Relaxed surfaces of LiAlMo2O8 (P-1)

Miller indices refer to the conventional cell with roughly a = 6.7 Å, b = 7.1 Å, c = 7.2 Å, alpha = 90.0°, beta = 111.0°, gamma = 105.0°. A slab's termination, or an adsorbate's site, needn't be the most stable one. Unless it was free, the lattice is the bulk crystal's, which may come from another functional.

A (001) slab (4 Al, 4 Li, 8 Mo and 32 O atoms), relaxed in r2SCAN+rVV10:
48
Lattice="6.6141 0 0 -1.9129 6.7711 0 0 0 26.1946" pbc="T T F"
O 2.342 4.344 7.286
O 2.831 0.733 7.462
O 4.545 2.841 7.502
O 3.605 6.77 7.617
O 0.823 2.331 7.821
Al 2.711 2.581 7.781
O -0.262 4.998 7.922
Mo 2.071 6.059 7.92
Li 0.814 0.168 8.049
Mo -0.578 3.338 8.324
O 2.95 2.718 9.573
O 1.938 5.912 9.622
O 0.229 0.071 10.01
O -0.709 3.232 10.088
Mo 2.753 2.565 11.319
Li 1.41 5.801 11.534
O 2.4 0.884 11.597
O 1.407 3.671 11.68
Mo -1.791 6.662 11.706
Al -0.482 3.4 11.939
O 3.278 5.994 12.027
O 4.265 3.039 12.137
O -0.636 5.238 12.097
O -0.072 1.644 12.352
O -0.159 3.536 13.843
O 2.117 2.141 14.058
O -1.508 6.714 14.097
O 1.192 5.957 14.168
Al 0.251 1.78 14.256
O 4.976 1.509 14.514
Mo -0.354 5.289 14.489
O 3.983 4.296 14.598
Li 3.06 6.151 14.66
Mo 3.63 2.615 14.876
O 0.478 1.949 16.106
O -0.461 5.11 16.185
O 3.432 2.463 16.622
O 2.532 6.04 16.572
Mo 0.347 1.842 17.871
Li -1.046 5.012 18.145
O 0.031 0.183 18.272
Mo 2.399 5.892 18.275
Al 3.672 2.599 18.414
O 5.56 2.849 18.373
O 0.865 5.181 18.577
O 1.838 2.34 18.692
O 3.552 4.447 18.733
O 4.041 0.837 18.909

A (001) slab (6 Al, 6 Li, 12 Mo and 48 O atoms), relaxed in r2SCAN+rVV10 with the first 28 atoms held:
72
Lattice="6.6141 0 0 -1.9129 6.7711 0 0 0 32.738" pbc="T T F"
O 4.25 3.045 12.148
O -0.078 1.642 12.361
O -0.153 3.539 13.833
O 2.133 2.135 14.046
O 1.203 5.966 14.119
O -1.505 6.711 14.101
Al 0.266 1.783 14.247
Mo -0.336 5.294 14.475
O 4.993 1.519 14.567
Li 3.07 6.147 14.634
O 3.986 4.288 14.665
Mo 3.62 2.602 14.924
O 0.542 1.954 16.076
O -0.402 5.122 16.172
O 2.405 6.034 16.566
O 3.374 2.431 16.662
Mo 0.297 1.783 17.814
O 6.545 0.098 18.073
Li -1.066 5.009 18.104
O 5.538 2.866 18.171
Mo 2.339 5.862 18.263
Al 3.651 2.602 18.491
O 3.509 4.445 18.637
O 0.8 5.19 18.619
O 1.784 2.25 18.692
O 4.069 0.846 18.905
O 3.995 2.743 20.377
O -0.334 1.34 20.59
O 2.333 4.339 7.297
O 2.821 0.73 7.473
O 4.535 2.836 7.506
O 3.596 6.767 7.618
O 0.814 2.328 7.828
Al 2.702 2.578 7.793
O -0.272 4.994 7.934
Mo 2.063 6.056 7.928
Li 0.807 0.164 8.047
Mo -0.588 3.333 8.33
O 2.945 2.714 9.584
O 1.936 5.91 9.631
O 0.212 0.074 10.01
O -0.724 3.22 10.093
Mo 2.741 2.562 11.33
Li 1.403 5.799 11.548
O 2.386 0.877 11.597
O 1.394 3.669 11.677
Mo -1.797 6.662 11.704
Al -0.496 3.396 11.939
O 3.273 5.993 12.038
O -0.648 5.234 12.09
O 2.651 5.922 20.648
O -1.27 5.163 20.7
Al 4.413 0.989 20.799
Mo 3.8 4.495 21.034
O 2.523 0.716 21.061
O 1.531 3.508 21.141
Li 0.6 5.357 21.19
Mo 1.175 1.823 21.408
O 4.641 1.165 22.645
O 3.705 4.311 22.728
O 0.068 5.246 23.107
O 0.971 1.671 23.154
Mo 4.505 1.052 24.408
Li 3.11 4.221 24.691
Mo -0.059 5.1 24.81
O 2.276 6.162 24.804
Al 1.214 1.807 24.945
O 3.102 2.057 24.91
O 5.022 4.389 25.12
O 5.995 1.549 25.232
O 1.096 3.655 25.265
O 1.583 0.046 25.441
